Relaxed surfaces of Fr2RbScF6 (Fm-3m)

Miller indices refer to the conventional cell with roughly a = 9.5 Å. A slab's termination, or an adsorbate's site, needn't be the most stable one. Unless it was free, the lattice is the bulk crystal's, which may come from another functional.

A (111) slab (36 F, 12 Fr, 6 Rb and 6 Sc atoms), relaxed in r2SCAN:
60
Lattice="6.6775 0 0 0 11.5657 0 0 0 33.0564" pbc="T T F"
Rb 0 11.555 8.422
F 1.882 1.032 9.827
F 4.796 1.032 9.827
F 3.339 3.575 9.93
Fr 0 4.078 9.89
F 0 9.438 9.913
F 1.459 6.913 10.001
F 5.218 6.913 10.001
Fr 3.339 9.401 9.984
Sc 3.339 1.89 10.971
Sc 0 7.744 11.069
F 3.339 0.213 12.14
F 1.893 2.675 12.18
F 4.784 2.675 12.18
Fr 3.339 5.736 12.271
F 0 6.102 12.277
F 1.424 8.603 12.251
F 5.254 8.603 12.251
Fr 0 0.017 12.487
Rb 0 3.85 13.803
Rb 3.339 9.643 13.851
Fr 3.339 1.946 15.124
Fr 0 7.691 15.163
F 0 1.664 15.375
F 1.905 4.96 15.356
F 4.773 4.96 15.356
F 3.339 7.45 15.389
F 1.431 10.76 15.355
F 5.247 10.76 15.355
Sc 0 0 16.528
Sc 3.339 5.783 16.528
F 1.431 0.806 17.701
F 5.247 0.806 17.701
F 3.339 4.115 17.668
F 1.905 6.605 17.7
F 4.773 6.605 17.7
F 0 9.901 17.681
Fr 0 3.875 17.894
Fr 3.339 9.62 17.933
Rb 3.339 1.923 19.206
Rb 0 7.716 19.253
Fr 0 11.549 20.57
F 1.424 2.963 20.806
F 5.254 2.963 20.806
F 0 5.463 20.779
Fr 3.339 5.83 20.785
F 1.893 8.89 20.876
F 4.784 8.89 20.876
F 3.339 11.353 20.917
Sc 0 3.822 21.987
Sc 3.339 9.676 22.085
F 0 2.128 23.143
Fr 3.339 2.164 23.072
F 1.459 4.652 23.055
F 5.218 4.652 23.055
F 3.339 7.991 23.126
Fr 0 7.488 23.166
F 1.882 10.534 23.23
F 4.796 10.534 23.23
Rb 0 0.011 24.634

A (111) slab (18 F, 6 Fr, 3 Rb and 3 Sc atoms), relaxed in r2SCAN with the first 10 atoms held:
30
Lattice="6.6775 0 0 -3.3387 5.7829 0 0 0 31.6934" pbc="T T F"
Fr 0 3.855 13.802
F 1.909 1.102 13.997
F 4.769 1.102 13.997
F 3.339 3.579 13.997
Sc 3.339 1.928 15.165
F 3.339 0.276 16.333
F 1.909 2.753 16.333
F 4.769 2.753 16.333
Fr 0 0 16.528
Rb 0 3.855 17.891
Fr 0 0 8.333
F -1.464 3.01 8.717
F 1.464 3.01 8.717
F 0 5.545 8.717
Sc 0 3.855 9.757
Fr 3.339 1.928 10.76
F 0 2.252 11.051
F -1.389 4.657 11.051
F 1.389 4.657 11.051
Rb 0 0 12.33
Fr 3.339 1.928 18.946
F 0 1.676 19.708
F -1.888 4.945 19.708
F 1.888 4.945 19.708
Sc 0 0 20.827
Fr 0 3.855 21.744
F 1.438 0.83 22.021
F 5.239 0.83 22.021
F 3.339 4.122 22.021
Rb 3.339 1.928 23.36

A (110) slab (24 F, 8 Fr, 4 Rb and 4 Sc atoms), relaxed in r2SCAN:
40
Lattice="6.6775 0 0 0 9.4434 0 0 0 29.5766" pbc="T T F"
F 1.799 0 8.645
F 4.879 0 8.645
Rb 3.339 4.722 9.668
Sc 3.339 0 9.873
Fr 0 2.072 9.873
Fr 0 7.372 9.873
F 3.339 2.045 9.993
F 3.339 7.398 9.993
F 1.932 0 11.402
F 4.746 0 11.402
F 1.417 4.722 11.49
F 5.261 4.722 11.49
F 0 2.698 12.976
Sc 0 4.722 12.951
F 0 6.745 12.976
Fr 3.339 2.327 13.115
Fr 3.339 7.117 13.115
Rb 0 0 13.292
F 1.437 4.722 14.369
F 5.24 4.722 14.369
F 1.902 0 15.207
F 4.776 0 15.207
Rb 3.339 4.722 16.284
Fr 0 2.395 16.461
Fr 0 7.048 16.461
Sc 3.339 0 16.626
F 3.339 2.024 16.601
F 3.339 7.42 16.601
F 1.922 0 18.087
F 4.755 0 18.087
F 1.407 4.722 18.175
F 5.271 4.722 18.175
F 0 2.677 19.584
F 0 6.767 19.584
Fr 3.339 2.65 19.703
Sc 0 4.722 19.703
Fr 3.339 6.793 19.703
Rb 0 0 19.908
F 1.54 4.722 20.932
F 5.137 4.722 20.932

A (100) slab (36 F, 12 Fr, 6 Rb and 6 Sc atoms), relaxed in r2SCAN:
60
Lattice="9.4434 0 0 0 9.4434 0 0 0 30.8651" pbc="T T F"
F 5.112 0 8.729
Fr 7.083 2.361 8.693
F 9.053 4.722 8.729
Fr 7.083 7.083 8.693
Rb 0.257 0 10.718
Sc 4.872 0 10.719
F 6.96 0 10.714
Rb 4.465 4.722 10.718
F 7.205 4.722 10.714
Sc 9.293 4.722 10.719
F 4.958 2.037 10.757
F 9.207 2.685 10.757
F 9.207 6.759 10.757
F 4.958 7.407 10.757
F 2.889 0 10.894
F 1.833 4.722 10.894
F 4.969 0 12.745
F 9.196 4.722 12.745
Fr 2.361 2.361 13.085
Fr 7.083 2.361 13.132
Fr 2.361 7.083 13.085
Fr 7.083 7.083 13.132
F 0.107 0 13.402
F 4.614 4.722 13.402
Sc 0.072 0 15.433
F 2.095 0 15.433
Rb 4.785 0 15.433
F 7.5 0 15.433
F 0.087 2.02 15.433
F 4.635 2.701 15.433
F 2.627 4.722 15.433
Sc 4.649 4.722 15.433
F 6.665 4.722 15.433
Rb 9.381 4.722 15.433
F 4.635 6.742 15.433
F 0.087 7.423 15.433
F 0.107 0 17.464
F 4.614 4.722 17.464
Fr 7.083 2.361 17.733
Fr 7.083 7.083 17.733
Fr 2.361 2.361 17.78
Fr 2.361 7.083 17.78
F 4.969 0 18.12
F 9.196 4.722 18.12
F 2.889 0 19.971
F 1.833 4.722 19.971
Rb 0.257 0 20.147
Sc 4.872 0 20.147
F 4.958 2.037 20.108
F 9.207 2.685 20.108
Rb 4.465 4.722 20.147
Sc 9.293 4.722 20.147
F 9.207 6.759 20.108
F 4.958 7.407 20.108
F 6.96 0 20.151
F 7.205 4.722 20.151
F 5.112 0 22.136
F 9.053 4.722 22.136
Fr 7.083 2.361 22.172
Fr 7.083 7.083 22.172

A (331) slab (30 F, 10 Fr, 5 Rb and 5 Sc atoms), relaxed in r2SCAN with the first 19 atoms held:
50
Lattice="6.6775 0 0 3.3387 14.5532 0 0 0 28.1499" pbc="T T F"
F 6.677 4.159 12.372
Fr 3.339 3.83 12.45
F 4.769 11.161 12.683
F 8.586 11.161 12.683
Rb 6.677 1.532 12.992
F 5.247 6.456 13.301
F 8.108 6.456 13.301
Fr 6.677 13.787 13.533
F 3.339 13.458 13.611
Sc 3.339 11.489 14.075
F 3.339 9.521 14.539
Fr 6.677 9.192 14.617
F 1.909 1.97 14.849
F 4.769 1.97 14.849
Rb 3.339 6.894 15.158
F 4.769 11.818 15.467
F 8.586 11.818 15.467
Fr 6.677 4.596 15.7
F 3.339 4.267 15.777
F 1.777 0.543 8.674
F 4.901 0.543 8.674
Fr 6.677 3.069 9.19
F 3.339 2.745 9.709
Sc 3.339 0.771 9.859
Fr 3.339 13.353 10.176
F 6.677 13.297 10.353
F 1.475 5.821 10.578
F 5.203 5.821 10.578
Rb 6.677 10.727 10.809
Fr 3.339 7.995 11.33
F 1.958 0.935 11.411
F 4.72 0.935 11.411
F 6.677 8.156 11.564
Sc 6.677 6.121 11.849
Sc 3.339 2.305 16.234
Fr 6.677 0.132 16.367
F 3.339 0.319 16.723
F 5.265 7.304 17.005
F 8.09 7.304 17.005
Rb 6.677 12.221 17.229
F 1.869 2.622 17.638
F 4.808 2.622 17.638
Fr 3.339 9.643 17.81
F 6.677 9.639 17.891
Sc 6.677 7.678 18.464
Fr 3.339 5.652 18.804
F 6.677 5.648 18.852
Rb 6.677 3.133 19.372
F 5.122 7.95 19.651
F 8.233 7.95 19.651
